Relaxed point defects in Ni2N (P4/mmm)

Each is one defect in a periodic cell, named by the atoms that it adds and removes. Nearby atoms may have rearranged, and its site needn't be the most stable one. Unless it was free, the lattice is the bulk crystal's, which may come from another functional.

One interstitial N atom (N25Ni48), relaxed in r2SCAN with the lattice free:
73
Lattice="5.5596 0 7.3046 5.5596 0 -7.3046 -5.5596 8.3385 0" pbc="T T T"
Ni 4.162 1.393 -5.536
N 2.771 2.78 -5.482
Ni 1.381 4.179 -5.475
Ni 4.16 4.176 -5.452
N 2.769 5.557 -5.492
Ni 1.381 6.947 -5.516
N -0.031 8.314 -5.535
Ni 5.559 0.025 -3.667
N 6.94 1.393 -3.667
Ni 2.78 2.775 -3.667
Ni 5.559 2.76 -3.667
Ni 0.015 5.568 -3.667
Ni 2.746 5.568 -3.667
N 2.771 0.005 -1.853
Ni 1.381 1.393 -1.872
N -0.01 2.78 -1.853
N 2.771 2.78 -1.853
Ni 1.381 4.179 -1.859
Ni 4.16 4.176 -1.882
Ni -1.4 6.948 -1.882
Ni 4.161 6.948 -1.882
Ni 4.162 1.393 -1.798
N 5.529 2.81 -1.8
Ni 6.94 4.176 -1.818
N -0.008 5.557 -1.843
N 2.769 5.557 -1.843
N 5.551 5.566 -1.843
Ni 1.381 6.947 -1.818
N -0.031 8.314 -1.8
N 2.792 8.314 -1.8
Ni 6.94 1.393 -1.722
Ni -0.004 2.809 -0.045
Ni 2.765 2.809 -0.045
Ni 5.555 2.809 0.015
Ni 8.325 2.809 0.015
Ni -2.76 5.562 -0.015
Ni -0.039 5.562 -0.015
Ni 2.8 5.562 -0.015
Ni 5.521 5.562 -0.015
Ni -2.794 8.315 -0.045
Ni -0.004 8.315 0.015
Ni 2.765 8.315 0.015
Ni 1.381 1.393 1.693
N 5.55 0.005 1.823
N 8.33 0.005 1.823
Ni 4.159 1.393 1.768
Ni 6.94 1.393 1.842
N -0.031 2.81 1.77
N 2.792 2.81 1.77
N 5.55 2.78 1.823
Ni 1.381 4.176 1.789
N -0.008 5.566 1.813
N 2.769 5.566 1.813
N 5.551 5.557 1.813
Ni 1.381 6.945 1.83
N -2.767 8.314 1.77
Ni 4.161 4.176 1.852
Ni -1.399 6.948 1.852
Ni 4.16 6.948 1.852
Ni 2.762 0.025 3.637
Ni 5.541 0.01 3.637
Ni 8.339 0.01 3.637
Ni 2.762 2.76 3.637
Ni 5.541 2.775 3.637
Ni 0.015 5.556 3.637
Ni 2.746 5.556 3.637
Ni 4.161 4.176 5.423
Ni 1.381 6.945 5.445
N 5.55 0.005 5.452
Ni 4.159 1.393 5.506
N 2.792 2.81 5.505
N 2.769 5.566 5.462
Ni -0.004 8.315 7.259
